Relaxed point defects in BaCdO2 (Pnma)

Each is one defect in a periodic cell, named by the atoms that it adds and removes. Nearby atoms may have rearranged, and its site needn't be the most stable one. Unless it was free, the lattice is the bulk crystal's, which may come from another functional.

Ba in place of one O atom (Ba17Cd16O31, charge +3, atomic moments summing to 0.5 μB), loosely relaxed in r2SCAN:
64
Lattice="6.1619 -7.3407 0 6.1619 7.3407 0 0 0 11.9682" pbc="T T T"
O 4.493 -2.714 0.218
O 4.466 1.022 0.221
O 10.677 0.88 0.281
O 4.51 4.639 0.264
Cd 3.726 -0.843 1.218
Cd 9.935 2.747 1.227
Cd 3.685 2.845 1.238
Cd 9.82 -0.92 1.261
Ba 6.863 0.969 1.549
Ba 6.892 -6.356 1.586
Ba 6.751 -2.701 1.633
Ba 6.919 4.655 1.619
O 8.42 -4.619 2.913
O 2.316 -0.83 2.884
O 8.351 -0.73 2.912
O 8.524 2.784 2.88
O 5.376 -4.621 3.017
O 5.335 -0.817 2.961
O 5.525 2.808 3.128
O 5.341 6.091 3.315
Ba 3.818 -2.731 4.216
Ba 9.219 -2.645 4.222
Ba 10.05 0.832 4.248
Ba 3.967 1.105 4.16
Cd 7.283 2.294 4.521
Cd 6.579 -0.795 4.746
Cd 5.782 4.369 4.725
Cd 6.615 -4.522 4.842
Ba 0.98 -0.431 4.886
O 7.723 4.502 5.699
O 7.26 -2.62 5.814
O 7.667 0.782 5.888
O 4.727 -4.553 6.216
O 4.689 -0.736 6.179
O 4.797 2.945 6.213
O 11.065 -0.874 6.311
Cd 5.51 -2.652 7.308
Cd 5.553 1.037 7.302
Cd 5.42 -6.304 7.41
Cd 5.526 4.691 7.512
Ba 8.573 2.811 7.72
Ba 8.593 -0.868 7.764
Ba 2.464 2.88 7.777
Ba 2.542 -0.92 7.887
O 0.917 0.979 8.829
O 4.003 -2.693 9.014
O 7.045 -2.701 8.984
O 3.976 1.013 8.995
O 7.036 0.977 8.961
O 7.088 4.643 9.022
O 10.123 0.969 9.066
O 3.969 4.632 9.094
Ba 5.55 -4.524 10.277
Ba 5.561 -0.848 10.278
Ba 5.561 2.805 10.322
Ba 5.554 6.498 10.331
Cd 2.563 -2.72 10.725
Cd 8.653 -2.705 10.716
Cd 2.556 1.012 10.685
Cd 8.676 0.956 10.693
O 7.908 -0.877 11.748
O 1.796 -0.837 11.685
O 7.978 2.791 11.747
O 7.885 -4.544 11.755

Cd in place of one O atom (Ba16Cd17O31, charge -2), loosely relaxed in r2SCAN:
64
Lattice="6.1619 -7.3407 0 6.1619 7.3407 0 0 0 11.9682" pbc="T T T"
O 4.476 -2.757 0.134
O 4.5 4.61 0.145
O 4.491 0.912 0.174
O 10.627 0.92 0.262
Cd 3.678 -0.942 1.22
Cd 3.705 2.785 1.172
Cd 9.843 -0.938 1.284
Cd 9.839 2.782 1.276
Ba 6.808 -2.704 1.596
Ba 6.823 4.568 1.645
Ba 6.848 0.924 1.676
Ba 6.821 -6.41 1.798
O 8.423 -4.473 2.79
O 5.259 -4.441 2.94
O 2.243 -0.963 2.913
O 11.426 -1.035 2.97
O 5.303 -0.897 2.952
O 8.357 -0.884 2.968
O 5.318 2.741 2.955
O 8.364 2.729 2.978
Ba 3.856 0.936 4.123
Ba 9.834 -2.779 4.281
Ba 3.696 -2.736 4.296
Ba 9.941 0.915 4.314
Cd 6.807 -4.163 4.528
Cd 6.719 5.994 4.644
Cd 6.735 -0.824 4.67
Cd 6.745 2.668 4.678
Cd 1.066 0.945 5.64
O 7.489 -2.518 5.849
O 7.521 0.918 5.823
O 7.572 4.343 5.848
O 4.597 -4.612 6.248
O 10.617 -1.02 6.184
O 4.729 -0.902 6.171
O 4.753 2.751 6.176
Cd 5.553 -2.818 7.23
Cd 5.545 0.922 7.247
Cd 5.552 4.656 7.246
Cd 11.509 0.803 7.432
Ba 8.508 -0.909 7.726
Ba 8.55 2.731 7.726
Ba 2.497 -0.99 7.833
Ba 2.494 2.833 7.832
O 3.985 -2.795 9.003
O 7.023 -2.761 8.986
O 3.99 0.922 8.98
O 7.01 0.928 8.996
O 3.981 4.621 9.005
O 7.034 4.597 8.993
O 0.949 0.917 9.055
O 10.092 0.892 9.096
Ba 5.518 -0.92 10.243
Ba 5.529 2.756 10.239
Ba 5.537 -4.607 10.277
Ba 5.544 6.425 10.317
Cd 2.513 -2.767 10.709
Cd 8.674 -2.731 10.698
Cd 2.508 0.917 10.739
Cd 8.642 0.921 10.74
O 7.861 -4.559 11.735
O 1.706 -0.942 11.783
O 7.862 -0.91 11.756
O 7.862 2.755 11.771

One Cd vacancy (Ba32Cd31O64, charge -2), relaxed in r2SCAN:
127
Lattice="0 7.3407 -11.9682 0 7.3407 11.9682 12.3238 7.3407 0" pbc="T T T"
Cd 3.643 10.097 -10.705
Cd 9.799 13.768 -10.688
Ba 0.628 8.258 -10.269
Ba 6.771 11.945 -10.294
O 2.185 10.083 -8.992
O 5.261 10.09 -9.003
O 8.342 13.738 -8.975
O 11.398 13.797 -8.957
Ba 3.719 8.259 -7.688
Ba 3.704 11.933 -7.707
Ba 9.874 11.924 -7.69
Ba 9.853 15.599 -7.685
Cd 0.567 6.427 -7.272
Cd 0.567 10.09 -7.271
Cd 6.729 10.113 -7.289
Cd 6.721 13.747 -7.261
O 1.368 8.259 -6.258
O 7.534 11.926 -6.191
O 4.824 10.137 -5.849
O 10.964 10.088 -5.786
O 4.806 13.754 -5.763
O 10.923 13.751 -5.802
O 10.922 17.447 -5.801
Cd 5.627 8.259 -4.768
Cd 11.694 15.599 -4.759
Cd 5.576 11.909 -4.698
Cd 11.747 11.934 -4.721
Ba 8.605 10.095 -4.279
Ba 8.595 13.761 -4.275
Ba 2.447 6.488 -4.218
Ba 2.448 10.028 -4.219
O 4.106 8.259 -3.199
O 0.793 8.258 -3.15
O 0.884 4.566 -3.024
O 3.955 4.584 -2.977
O 7.117 8.26 -2.987
O 10.162 8.257 -2.99
O 3.956 11.931 -2.976
O 7.042 11.915 -2.997
O 10.137 11.933 -2.991
O 0.886 11.951 -3.025
O 7.034 15.599 -3.004
O 10.092 15.598 -2.987
Ba 5.436 6.492 -1.705
Ba 5.438 10.025 -1.704
Ba 11.686 10.103 -1.699
Ba 5.514 13.748 -1.706
Ba 11.777 13.793 -1.713
Ba 11.777 17.404 -1.713
Cd 2.483 4.589 -1.266
Cd 8.659 8.258 -1.285
Cd 2.484 11.927 -1.266
Cd 8.666 11.927 -1.286
Cd 8.672 15.599 -1.286
O 1.716 2.718 -0.213
O 7.886 6.418 -0.211
O 7.887 10.098 -0.21
O 1.718 13.798 -0.213
O 7.878 13.765 -0.22
O 7.878 17.433 -0.22
O 1.614 6.228 -0.089
O 1.611 10.291 -0.087
O 4.439 4.586 0.204
O 10.584 8.258 0.206
O 4.44 11.933 0.204
O 10.572 11.917 0.211
O 4.44 15.6 0.195
O 10.586 15.599 0.2
O 10.574 19.281 0.21
O 4.594 8.259 0.308
Cd 3.582 6.473 1.184
Cd 3.582 10.047 1.184
Cd 9.799 10.089 1.281
Cd 3.644 13.762 1.264
Cd 9.814 13.762 1.265
Cd 9.814 17.436 1.265
Ba 0.691 8.258 1.555
Ba 0.619 4.582 1.722
Ba 6.8 8.258 1.719
Ba 0.619 11.937 1.723
Ba 6.772 11.914 1.675
Ba 6.792 15.599 1.681
O 5.26 6.402 3.013
O 2.186 6.452 2.992
O 2.186 10.066 2.992
O 5.26 10.115 3.011
O 8.341 10.119 2.994
O 11.398 10.059 3.01
O 2.186 13.777 2.977
O 5.262 13.767 2.966
O 8.335 13.765 2.974
O 11.411 13.779 2.981
O 8.334 17.434 2.973
O 11.411 17.417 2.98
Ba 3.723 8.259 4.251
Ba 3.704 11.924 4.261
Ba 9.874 11.932 4.278
Ba 9.88 15.599 4.262
Cd 0.571 6.449 4.669
Cd 0.572 10.067 4.669
Cd 6.721 10.11 4.707
Cd 6.729 13.745 4.68
O 1.324 4.595 5.746
O 1.325 11.922 5.746
O 1.35 8.258 5.78
O 7.495 8.258 5.767
O 7.534 11.931 5.778
O 7.503 15.599 5.759
O 4.823 13.721 6.12
O 4.806 10.102 6.205
O 10.962 13.768 6.181
Cd 11.747 11.924 7.248
Cd 5.577 8.259 7.26
Cd 5.575 11.948 7.269
Cd 11.75 15.598 7.26
Ba 2.436 6.409 7.666
Ba 2.435 10.107 7.666
Ba 8.595 10.097 7.693
Ba 8.604 13.763 7.69
O 0.895 8.259 8.96
O 3.967 8.257 8.968
O 7.041 11.944 8.971
O 10.137 11.923 8.978
Ba 5.514 10.11 10.262
Ba 11.688 13.754 10.269
Cd 2.507 8.258 10.668
Cd 8.666 11.931 10.682
